Relaxed point defects in MgB7 (Imma)

Each is one defect in a periodic cell, named by the atoms that it adds and removes. Nearby atoms may have rearranged, and its site needn't be the most stable one. Unless it was free, the lattice is the bulk crystal's, which may come from another functional.

Au in place of one Mg atom (AuB112Mg15, charge +1), loosely relaxed in r2SCAN:
128
Lattice="-5.9572 0 -8.1004 -5.9572 0 8.1004 0 10.4365 0" pbc="T T T"
B -5.955 6.96 -7.889
B -5.954 8.702 -7.891
B -6.897 5.896 -6.774
B -5.022 5.892 -6.764
B -6.895 9.759 -6.772
B -5.022 9.765 -6.764
B -5.97 0.823 -6.679
B -5.97 4.398 -6.683
Mg -5.928 7.831 -5.149
B -5.935 1.582 -4.858
B -5.935 3.647 -4.877
B -7.518 0.79 -4.46
B -7.522 4.428 -4.463
B -4.418 0.814 -4.424
B -4.415 4.401 -4.429
B -8.981 1.73 -3.875
B -8.982 3.484 -3.877
B -2.971 1.734 -3.837
B -2.968 3.481 -3.842
B -7.464 6.03 -3.707
B -4.443 6.022 -3.695
B -7.463 9.621 -3.704
B -4.444 9.625 -3.692
B -5.955 6.68 -3.124
B -5.957 8.972 -3.119
Au -6.391 2.616 -2.906
B -8.019 4.555 -2.756
B -9.87 0.667 -2.729
B -8.016 0.658 -2.749
B -3.893 0.651 -2.723
B -2.04 0.656 -2.723
B -9.87 4.548 -2.731
B -3.888 4.561 -2.727
B -2.038 4.56 -2.729
B -8.938 6.079 -2.631
B -2.968 6.08 -2.631
B -8.939 9.568 -2.638
B -2.97 9.57 -2.635
Mg -10.425 7.827 -2.014
Mg -7.44 7.827 -2.026
Mg -4.465 7.826 -2.037
B -5.952 6.078 -1.435
B -5.953 9.578 -1.433
B -5.01 0.646 -1.319
B -6.872 0.673 -1.321
B -6.865 4.548 -1.322
B -5.007 4.572 -1.323
Mg -3.381 2.612 -1.161
Mg -8.962 2.607 -1.128
B -8.932 6.671 -0.943
B -2.974 6.694 -0.943
B -8.931 8.983 -0.941
B -2.977 8.962 -0.937
B -10.447 6.035 -0.352
B -7.421 6.032 -0.368
B -4.485 6.047 -0.358
B -1.469 6.038 -0.361
B -10.442 9.629 -0.351
B -7.427 9.623 -0.361
B -4.484 9.613 -0.356
B -1.471 9.623 -0.356
B -5.945 1.732 -0.181
B -5.942 3.485 -0.185
B -5.959 6.958 0.195
B -5.959 8.698 0.196
B -10.44 0.824 0.383
B -7.423 0.815 0.362
B -4.488 0.8 0.369
B -1.478 0.82 0.376
B -10.437 4.398 0.381
B -7.417 4.401 0.359
B -4.486 4.418 0.368
B -1.476 4.401 0.371
B -8.929 1.487 0.931
B -2.986 1.496 0.915
B -8.926 3.731 0.924
B -2.986 3.72 0.913
Mg -8.874 7.819 1.091
Mg -3.038 7.821 1.091
B -6.882 5.889 1.317
B -5.035 5.899 1.322
B -6.884 9.767 1.321
B -5.036 9.755 1.324
B -5.957 0.853 1.431
B -5.955 4.366 1.428
Mg -10.378 2.61 2.04
Mg -7.43 2.609 2.018
Mg -4.478 2.609 2.03
Mg -1.502 2.611 2.003
B -8.921 0.853 2.629
B -2.997 0.851 2.609
B -8.919 4.361 2.62
B -2.996 4.364 2.602
B -9.852 5.881 2.726
B -7.997 5.887 2.725
B -3.922 5.897 2.726
B -2.072 5.898 2.71
B -9.854 9.77 2.728
B -7.998 9.763 2.728
B -3.92 9.755 2.724
B -2.068 9.755 2.712
Mg -5.964 7.83 2.976
B -5.959 1.469 3.117
B -5.957 3.745 3.115
B -7.463 0.809 3.688
B -4.466 0.806 3.68
B -7.462 4.404 3.685
B -4.467 4.408 3.68
B -8.927 6.954 3.844
B -2.986 6.956 3.845
B -8.928 8.694 3.845
B -2.983 8.693 3.844
B -7.456 6.035 4.407
B -4.448 6.034 4.411
B -7.46 9.613 4.413
B -4.443 9.613 4.411
B -5.95 6.677 5.001
B -5.95 8.978 5.005
Mg -6.123 2.608 5.15
Mg -7.444 7.828 6.073
B -5.953 6.078 6.697
B -5.955 9.58 6.693
B -6.888 0.67 6.79
B -5.028 0.674 6.793
B -5.029 4.547 6.786
B -6.886 4.552 6.783
B -5.963 1.746 7.916
B -5.963 3.477 7.906

Au in place of one Mg atom (AuB112Mg15, charge +3), loosely relaxed in r2SCAN:
128
Lattice="-5.9572 0 -8.1004 -5.9572 0 8.1004 0 10.4365 0" pbc="T T T"
B -5.938 6.949 -7.883
B -5.936 8.703 -7.882
B -5.925 0.874 -6.772
B -5.921 4.335 -6.767
B -6.877 5.871 -6.774
B -6.879 9.778 -6.78
Mg -7.419 2.607 -6.048
Au -4.48 2.617 -5.924
Mg -6.016 7.833 -5.14
B -5.931 1.155 -5.017
B -5.931 4.067 -5.008
B -7.495 0.819 -4.396
B -7.498 4.403 -4.391
B -4.411 0.771 -4.347
B -4.41 4.455 -4.338
B -8.936 1.739 -3.848
B -2.959 1.736 -3.773
B -8.935 3.481 -3.847
B -2.959 3.486 -3.774
B -7.452 6.034 -3.675
B -4.438 6.071 -3.655
B -7.454 9.621 -3.675
B -4.438 9.585 -3.654
B -5.952 6.698 -3.095
B -5.95 8.957 -3.094
Mg -6.035 2.614 -2.818
B -3.898 0.648 -2.681
B -2.044 0.647 -2.705
B -9.861 0.653 -2.745
B -8.005 0.66 -2.71
B -9.86 4.566 -2.743
B -8.008 4.559 -2.706
B -3.899 4.576 -2.678
B -2.045 4.569 -2.703
B -8.928 6.085 -2.62
B -2.962 6.098 -2.61
B -8.926 9.571 -2.624
B -2.963 9.561 -2.611
Mg -10.412 7.827 -2.035
Mg -7.434 7.828 -1.998
Mg -4.482 7.826 -1.975
Mg -1.481 7.827 -2.012
B -5.96 6.076 -1.399
B -5.96 9.583 -1.407
B -6.895 0.674 -1.295
B -5.028 0.663 -1.295
Mg -9.133 2.607 -1.305
B -6.897 4.549 -1.294
B -5.027 4.558 -1.293
Mg -3.036 2.612 -1.07
B -8.933 6.696 -0.938
B -2.974 6.703 -0.911
B -2.977 8.947 -0.908
B -8.93 8.959 -0.938
B -10.436 6.048 -0.396
B -1.461 6.028 -0.365
B -10.436 9.604 -0.395
B -1.46 9.622 -0.367
B -7.436 6.03 -0.339
B -4.487 6.032 -0.338
B -7.437 9.63 -0.34
B -4.484 9.626 -0.339
B -5.951 1.742 -0.174
B -5.95 3.479 -0.175
B -5.961 6.957 0.223
B -5.96 8.703 0.222
B -10.422 0.807 0.276
B -1.476 0.825 0.341
B -10.418 4.407 0.278
B -1.472 4.386 0.346
B -7.405 0.809 0.41
B -4.479 0.817 0.383
B -7.404 4.407 0.412
B -4.479 4.403 0.385
B -8.986 1.597 0.825
B -8.976 3.628 0.824
B -2.964 1.49 0.944
B -2.963 3.725 0.949
Mg -8.904 7.82 1.093
Mg -3.091 7.826 1.125
B -10.934 5.856 1.301
B -6.883 5.883 1.344
B -5.023 5.886 1.34
B -10.941 9.795 1.299
B -6.882 9.773 1.342
B -5.024 9.772 1.337
B -5.948 4.358 1.45
B -5.95 0.862 1.454
Mg -7.409 2.611 2.015
Mg -4.458 2.609 2.036
B -2.976 0.866 2.617
B -2.976 4.355 2.615
B -8.924 0.848 2.691
B -8.928 4.366 2.702
B -9.844 5.877 2.728
B -7.987 5.886 2.737
B -3.898 5.886 2.733
B -2.036 5.873 2.728
B -9.847 9.777 2.726
B -7.988 9.768 2.734
B -3.898 9.771 2.73
B -2.037 9.781 2.724
Mg -5.948 7.827 2.937
B -5.946 1.484 3.133
B -5.944 3.735 3.136
B -7.453 0.828 3.699
B -4.44 0.811 3.681
B -7.449 4.391 3.705
B -4.441 4.411 3.683
B -8.927 6.958 3.844
B -2.956 6.955 3.842
B -8.925 8.695 3.841
B -2.958 8.7 3.839
B -7.462 6.038 4.419
B -4.438 6.039 4.41
B -7.461 9.613 4.415
B -4.438 9.614 4.407
B -5.951 6.706 4.978
B -5.949 8.947 4.974
Mg -6.075 2.605 5.161
B -5.033 0.646 6.736
B -5.032 4.565 6.737
B -5.955 6.092 6.669
B -5.955 9.556 6.668
B -6.886 0.648 6.766
B -6.89 4.564 6.769
B -5.962 1.732 7.832
B -5.964 3.477 7.83

Au in place of one Mg atom (AuB112Mg15, charge +2, atomic moments summing to 0.6 μB), loosely relaxed in r2SCAN:
128
Lattice="-5.9572 0 -8.1004 -5.9572 0 8.1004 0 10.4365 0" pbc="T T T"
B -5.938 6.948 -7.894
B -5.935 8.696 -7.892
B -6.87 5.873 -6.786
B -6.869 9.77 -6.787
B -5.928 0.865 -6.745
B -5.927 4.338 -6.745
Mg -7.408 2.602 -6.095
Mg -6.045 7.826 -5.144
B -5.929 1.282 -5.008
B -5.928 3.925 -5.001
B -7.485 0.809 -4.407
B -7.485 4.397 -4.404
B -4.423 0.77 -4.338
B -4.421 4.44 -4.332
B -8.937 1.729 -3.853
B -8.937 3.477 -3.854
B -2.95 1.728 -3.74
B -2.949 3.481 -3.74
B -7.452 6.026 -3.685
B -4.441 6.061 -3.659
B -7.453 9.614 -3.685
B -4.44 9.581 -3.658
B -5.954 6.694 -3.1
B -5.952 8.948 -3.098
Mg -6.145 2.602 -2.885
B -9.866 0.638 -2.754
B -9.866 4.567 -2.754
B -3.903 0.638 -2.678
B -2.039 0.634 -2.695
B -8.003 0.651 -2.719
B -8.006 4.553 -2.717
B -3.902 4.573 -2.675
B -2.04 4.573 -2.694
B -8.926 6.078 -2.628
B -2.968 6.097 -2.616
B -2.967 9.548 -2.616
B -8.925 9.562 -2.63
Mg -10.412 7.821 -2.033
Mg -7.438 7.821 -2.005
Mg -4.483 7.82 -1.984
Mg -1.481 7.821 -2.015
Mg -9.268 2.601 -1.387
B -5.961 6.072 -1.404
B -5.962 9.575 -1.409
B -6.892 0.665 -1.3
B -5.028 0.652 -1.297
B -6.893 4.544 -1.303
B -5.026 4.556 -1.296
Mg -3.126 2.609 -1.068
B -8.931 6.685 -0.945
B -2.977 6.7 -0.92
B -2.976 8.941 -0.917
B -8.931 8.958 -0.942
B -10.44 6.04 -0.395
B -1.461 6.035 -0.367
B -10.439 9.605 -0.393
B -1.46 9.608 -0.365
B -7.436 6.022 -0.345
B -4.489 6.032 -0.342
B -7.438 9.624 -0.344
B -4.486 9.613 -0.343
B -5.95 1.734 -0.182
B -5.949 3.474 -0.184
B -5.963 6.95 0.22
B -5.962 8.696 0.22
B -10.428 0.81 0.272
B -1.47 0.808 0.346
B -10.427 4.398 0.27
B -1.467 4.396 0.347
B -7.411 0.808 0.405
B -4.48 0.805 0.379
B -7.411 4.397 0.402
B -4.482 4.402 0.381
B -8.969 1.629 0.723
B -8.965 3.582 0.714
B -2.965 1.473 0.939
B -2.964 3.733 0.941
Mg -8.955 7.815 1.081
Mg -3.047 7.82 1.113
B -10.944 5.849 1.3
B -6.888 5.873 1.338
B -5.026 5.882 1.335
B -10.947 9.796 1.299
B -6.886 9.77 1.338
B -5.025 9.763 1.334
B -5.949 0.855 1.449
B -5.949 4.352 1.444
Mg -7.4 2.606 1.979
Mg -4.448 2.603 2.036
Au -10.282 2.61 2.214
B -2.971 0.858 2.614
B -2.971 4.348 2.611
B -8.93 0.839 2.738
B -8.932 4.362 2.746
B -9.852 5.865 2.73
B -7.993 5.87 2.73
B -3.894 5.879 2.725
B -2.032 5.87 2.721
B -9.855 9.776 2.729
B -7.993 9.77 2.729
B -3.895 9.762 2.725
B -2.033 9.77 2.72
Mg -5.94 7.822 2.933
B -5.945 1.486 3.13
B -5.945 3.72 3.13
B -7.449 0.822 3.706
B -4.441 0.803 3.675
B -7.446 4.384 3.709
B -4.443 4.404 3.676
B -2.959 6.948 3.838
B -8.927 6.95 3.84
B -8.926 8.689 3.84
B -2.959 8.693 3.837
B -7.461 6.034 4.413
B -4.44 6.032 4.4
B -7.462 9.606 4.414
B -4.439 9.607 4.402
B -5.95 6.705 4.97
B -5.951 8.937 4.971
Mg -6.197 2.602 5.164
B -5.042 0.635 6.733
B -5.041 4.57 6.731
B -5.958 6.094 6.663
B -5.956 9.548 6.661
B -6.885 0.637 6.771
B -6.887 4.567 6.771
B -5.965 1.728 7.839
B -5.965 3.476 7.838

Au in place of one Mg atom (AuB112Mg15, charge -3), relaxed in r2SCAN:
128
Lattice="-5.9572 0 -8.1004 -5.9572 0 8.1004 0 10.4365 0" pbc="T T T"
B -5.955 6.954 -7.902
B -5.957 8.696 -7.896
B -6.887 5.874 -6.795
B -5.024 5.874 -6.795
B -6.888 9.771 -6.791
B -5.026 9.772 -6.79
B -5.958 0.858 -6.707
B -5.955 4.35 -6.716
Mg -7.42 2.606 -6.049
Mg -4.49 2.606 -6.046
Mg -5.953 7.822 -5.163
B -5.954 1.362 -4.994
B -5.956 3.855 -4.995
B -7.476 0.77 -4.44
B -4.433 0.768 -4.44
B -7.475 4.443 -4.44
B -4.437 4.444 -4.441
B -8.933 1.723 -3.852
B -2.976 1.723 -3.853
B -8.934 3.487 -3.852
B -2.978 3.487 -3.852
B -7.473 6.041 -3.685
B -4.439 6.042 -3.686
B -7.474 9.605 -3.685
B -4.436 9.605 -3.686
B -5.956 6.71 -3.118
B -5.955 8.939 -3.117
Au -5.951 2.596 -2.99
B -8.013 0.634 -2.732
B -3.897 0.634 -2.731
B -9.871 0.655 -2.732
B -2.039 0.654 -2.734
B -9.872 4.554 -2.735
B -8.011 4.573 -2.733
B -3.902 4.574 -2.733
B -2.04 4.554 -2.734
B -8.948 6.091 -2.631
B -2.964 6.092 -2.631
B -8.948 9.556 -2.631
B -2.963 9.555 -2.632
Mg -10.426 7.824 -2.021
Mg -7.447 7.825 -2.024
Mg -4.464 7.825 -2.024
B -5.955 6.086 -1.418
B -5.955 9.567 -1.426
B -6.89 0.633 -1.335
B -5.021 0.633 -1.335
B -6.89 4.586 -1.329
B -5.022 4.586 -1.328
Mg -8.479 2.606 -1.177
Mg -3.432 2.606 -1.177
B -8.934 6.698 -0.934
B -2.977 6.697 -0.933
B -2.978 8.949 -0.93
B -8.934 8.951 -0.929
B -10.447 6.037 -0.368
B -1.463 6.036 -0.368
B -10.446 9.615 -0.364
B -1.467 9.614 -0.364
B -7.421 6.046 -0.344
B -4.49 6.046 -0.344
B -7.421 9.601 -0.34
B -4.49 9.601 -0.339
B -5.955 1.726 -0.214
B -5.956 3.487 -0.201
B -5.956 6.956 0.232
B -5.956 8.687 0.236
B -10.446 0.821 0.339
B -7.42 0.81 0.348
B -4.49 0.809 0.348
B -1.469 0.82 0.337
B -10.446 4.391 0.338
B -1.464 4.391 0.337
B -7.422 4.405 0.355
B -4.489 4.405 0.355
B -8.943 1.497 0.912
B -2.97 1.497 0.913
B -8.943 3.716 0.915
B -2.968 3.718 0.915
Mg -8.921 7.827 1.116
Mg -2.988 7.825 1.116
B -6.87 5.881 1.333
B -5.042 5.881 1.333
B -6.875 9.756 1.337
B -5.036 9.756 1.337
B -5.955 0.854 1.428
B -5.956 4.341 1.417
Mg -7.452 2.604 2.035
Mg -4.458 2.605 2.035
B -8.932 0.847 2.61
B -2.978 0.847 2.611
B -8.931 4.366 2.609
B -2.98 4.366 2.609
B -9.851 5.904 2.714
B -7.986 5.897 2.725
B -3.925 5.897 2.726
B -2.06 5.904 2.714
B -9.85 9.744 2.713
B -2.061 9.745 2.714
B -7.988 9.752 2.725
B -3.922 9.753 2.725
Mg -5.957 7.808 2.936
B -5.955 1.488 3.122
B -5.956 3.717 3.119
B -7.467 0.809 3.681
B -4.444 0.809 3.682
B -7.464 4.404 3.682
B -4.448 4.404 3.682
B -8.918 6.959 3.836
B -2.993 6.959 3.836
B -8.919 8.689 3.838
B -2.992 8.689 3.839
B -7.458 6.039 4.409
B -4.454 6.039 4.409
B -7.459 9.606 4.409
B -4.451 9.607 4.41
B -5.956 6.71 4.979
B -5.955 8.936 4.979
Mg -5.956 2.61 5.2
Mg -7.442 7.823 6.079
B -5.955 6.089 6.674
B -5.956 9.566 6.668
B -6.886 0.648 6.761
B -5.027 0.649 6.761
B -6.882 4.565 6.76
B -5.028 4.565 6.761
B -5.957 1.732 7.86
B -5.955 3.478 7.86

Au in place of one Mg atom (AuB224Mg31, charge -1), relaxed in r2SCAN:
256
Lattice="0 -10.4365 8.1004 0 10.4365 8.1004 -11.9145 0 8.1004" pbc="T T T"
B -0.928 -0.663 1.323
B -2.07 -0.69 2.722
Mg 0.001 -2.608 2.96
B -4.451 0.805 3.688
B -1.523 0.76 3.683
B -2.992 -1.756 3.848
B -2.981 1.722 4.247
B -4.459 -0.83 4.406
B -1.519 -0.84 4.415
B 0.001 -1.495 4.985
Au -0.021 2.604 5.088
B -3.912 0.648 5.371
B -2.072 0.629 5.378
B -2.072 4.589 5.379
B -2.975 -4.361 5.481
B -2.994 -0.884 5.473
Mg -4.469 -2.613 6.082
Mg -1.488 -2.616 6.08
B -5.958 -0.863 6.677
B -0.926 -5.888 6.782
B -0.932 0.643 6.77
B -6.881 0.666 6.781
B -5.027 0.66 6.776
B -0.932 4.574 6.771
Mg -2.718 2.612 6.971
B -2.978 -3.747 7.169
B -2.98 -1.487 7.167
B -4.484 -4.406 7.744
B -1.47 -4.409 7.74
B -10.441 -0.809 7.739
B -7.426 -0.811 7.743
B -4.484 -0.816 7.74
B -1.468 -0.828 7.746
B -4.484 6.033 7.741
B -1.468 6.045 7.746
B -5.951 1.735 7.9
B -5.951 3.483 7.9
B -5.957 -3.484 8.303
B -5.954 -1.735 8.302
B -1.47 -9.615 8.468
B -4.484 -6.037 8.466
B -1.47 -6.04 8.468
B -10.442 0.822 8.468
B -7.426 0.82 8.466
B -4.481 0.817 8.459
B -1.467 0.804 8.461
B -7.427 4.399 8.466
B -4.481 4.401 8.459
B -1.467 4.414 8.462
B -2.97 -8.951 9.047
B -2.971 -6.704 9.047
B -8.94 1.486 9.047
B -2.976 1.481 9.028
B -8.941 3.732 9.046
B -2.976 3.738 9.028
Mg -8.931 -2.607 9.196
Mg -2.98 -2.613 9.196
Mg -2.98 7.829 9.196
B -6.885 -4.557 9.424
B -5.034 -4.552 9.424
B -0.929 -4.555 9.424
B -10.982 -0.663 9.423
B -6.877 -0.666 9.423
B -5.026 -0.662 9.423
B -0.923 -0.674 9.43
B -6.878 5.884 9.423
B -5.027 5.88 9.424
B -0.924 5.893 9.431
B -5.957 -6.083 9.527
B 0.001 -6.09 9.521
B -11.912 0.872 9.521
B -5.954 0.864 9.528
B -5.956 4.354 9.528
Mg -4.464 -7.828 10.139
Mg -7.449 2.609 10.141
Mg -4.469 2.609 10.116
Mg -1.485 2.609 10.12
Mg -1.474 -7.828 10.191
Mg -10.435 2.609 10.195
B -2.982 -9.592 10.723
B -2.982 -6.064 10.724
B -8.928 0.845 10.724
B -2.974 0.867 10.723
B -8.929 4.372 10.723
B -2.975 4.35 10.724
B -9.861 -4.557 10.833
B -8.008 -4.561 10.83
B -3.919 -4.537 10.827
B -2.071 -4.529 10.823
B -9.84 -0.689 10.823
B -7.991 -0.681 10.826
B -3.902 -0.657 10.83
B -2.049 -0.661 10.832
B -7.992 5.899 10.827
B -3.903 5.875 10.831
B -2.05 5.879 10.833
B -3.92 9.755 10.826
Mg -5.955 -2.608 11.063
Mg -5.955 7.827 11.063
B -5.958 -8.962 11.216
B -5.959 -6.693 11.216
B -11.912 1.353 11.245
B -5.951 1.479 11.218
B -5.953 3.74 11.218
B -11.913 3.864 11.246
B -10.404 -6.036 11.792
B -7.463 -6.037 11.792
B -4.451 -6.024 11.79
B -1.522 -5.98 11.785
B -10.389 0.762 11.784
B -7.46 0.806 11.79
B -4.447 0.82 11.791
B -1.506 0.818 11.79
B -7.461 4.411 11.789
B -4.447 4.398 11.792
B -1.506 4.399 11.79
B -10.389 4.456 11.785
B -8.92 6.973 11.949
B -8.93 -3.494 11.954
B -2.992 -3.463 11.95
B -8.919 -1.755 11.95
B -2.98 -1.724 11.954
B -2.98 6.942 11.954
B -2.98 -6.942 12.349
B -8.932 1.722 12.349
B -8.933 3.495 12.349
B -8.933 -6.956 12.352
B -2.977 1.737 12.352
B -2.977 3.48 12.352
B -10.405 -4.409 12.516
B -7.464 -4.408 12.516
B -4.459 -4.388 12.508
B -1.519 -4.38 12.516
B -10.392 -0.838 12.515
B -7.452 -0.83 12.507
B -4.446 -0.81 12.515
B -1.505 -0.81 12.515
B -7.452 6.047 12.507
B -4.446 6.029 12.517
B -1.505 6.028 12.516
B -10.393 6.056 12.516
B -11.912 -3.746 13.091
B -5.96 -3.738 13.091
B -5.951 -1.479 13.088
B -5.949 6.698 13.09
B -5.962 8.955 13.09
Mg -0.002 2.607 13.245
Mg -5.893 -7.829 13.255
Mg -6.042 2.607 13.258
B -8.006 -9.769 13.477
B -9.86 -5.887 13.476
B -8.007 -5.886 13.477
B -3.911 -5.867 13.473
B -9.839 0.629 13.478
B -7.999 0.648 13.473
B -3.905 0.668 13.476
B -2.05 0.669 13.475
B -3.904 4.55 13.477
B -2.05 4.549 13.475
B -9.839 4.589 13.479
B -7.998 4.569 13.472
B -8.934 -4.36 13.581
B -2.993 -4.334 13.575
B -8.917 -0.884 13.574
B -2.976 -0.858 13.58
B -8.917 6.102 13.575
B -8.935 9.578 13.581
Mg -10.422 -2.615 14.181
Mg -7.441 -2.612 14.183
Mg -4.469 -2.606 14.182
Mg -1.488 -2.603 14.181
Mg -10.422 7.833 14.181
Mg -7.441 7.83 14.184
B -11.912 -4.363 14.775
B -5.957 -4.356 14.778
B -11.912 -0.873 14.775
B -5.954 -0.864 14.778
B -11.911 6.09 14.776
B -5.953 6.082 14.778
B -10.985 -5.888 14.882
B -6.881 -5.885 14.881
B -5.027 -5.879 14.877
B -10.977 0.643 14.872
B -6.884 0.66 14.877
B -5.029 0.664 14.881
B -0.926 0.669 14.882
B -10.977 4.575 14.872
B -6.883 4.558 14.877
B -5.029 4.554 14.881
Mg -8.927 -7.827 15.121
Mg -9.239 2.61 15.068
Mg -2.991 2.61 15.119
B -8.931 -3.748 15.27
B -2.979 -3.732 15.269
B -8.931 -1.486 15.268
B -2.978 -1.472 15.268
B -8.93 6.705 15.268
B -8.932 8.965 15.269
B -10.441 -4.41 15.84
B -7.426 -4.408 15.843
B -10.441 -0.828 15.846
B -7.427 -0.815 15.841
B -4.484 -0.813 15.843
B -1.469 -0.809 15.84
B -10.441 6.045 15.848
B -7.427 6.033 15.841
B -11.913 -8.698 16.003
B -11.913 -6.957 16.003
B -11.913 1.728 16.004
B -5.959 1.735 15.999
B -11.912 3.491 16.004
B -5.959 3.483 16
B -11.912 -3.492 16.4
B -5.955 -3.484 16.402
B -11.912 -1.746 16.409
B -5.957 -1.735 16.402
B -11.912 6.964 16.409
B -11.912 8.709 16.4
B -10.441 -6.04 16.569
B -10.444 0.804 16.563
B -7.429 0.82 16.559
B -4.484 0.818 16.566
B -10.444 4.414 16.564
B -7.429 4.399 16.559
B -8.936 1.484 17.126
B -8.936 3.733 17.126
Mg -8.931 -2.613 17.297
B -10.982 -4.555 17.524
B -10.986 -0.674 17.531
B -6.884 -0.661 17.524
B -5.034 -0.667 17.523
B -10.986 5.893 17.532
B -11.912 0.857 17.628
B -5.955 0.864 17.627
B -11.913 4.361 17.628
Mg -10.427 2.609 18.224
Mg -7.442 2.609 18.22
B -8.935 0.867 18.824
B -8.937 4.351 18.823
B -9.841 -4.53 18.924
B -9.86 -0.661 18.932
B -8.007 -0.658 18.93
Mg -11.913 -2.609 19.161
B -11.912 1.475 19.316
B -11.913 3.742 19.315
B -10.404 0.818 19.892
B -7.463 0.817 19.893
B -8.93 -1.725 20.054
B -8.933 1.736 20.453
B -10.405 -0.81 20.616
B -7.464 -0.812 20.617
B -11.912 -3.724 21.187
B -11.913 -1.472 21.19
B -9.86 0.668 21.576
B -11.913 -0.856 22.875
B -10.985 0.669 22.982
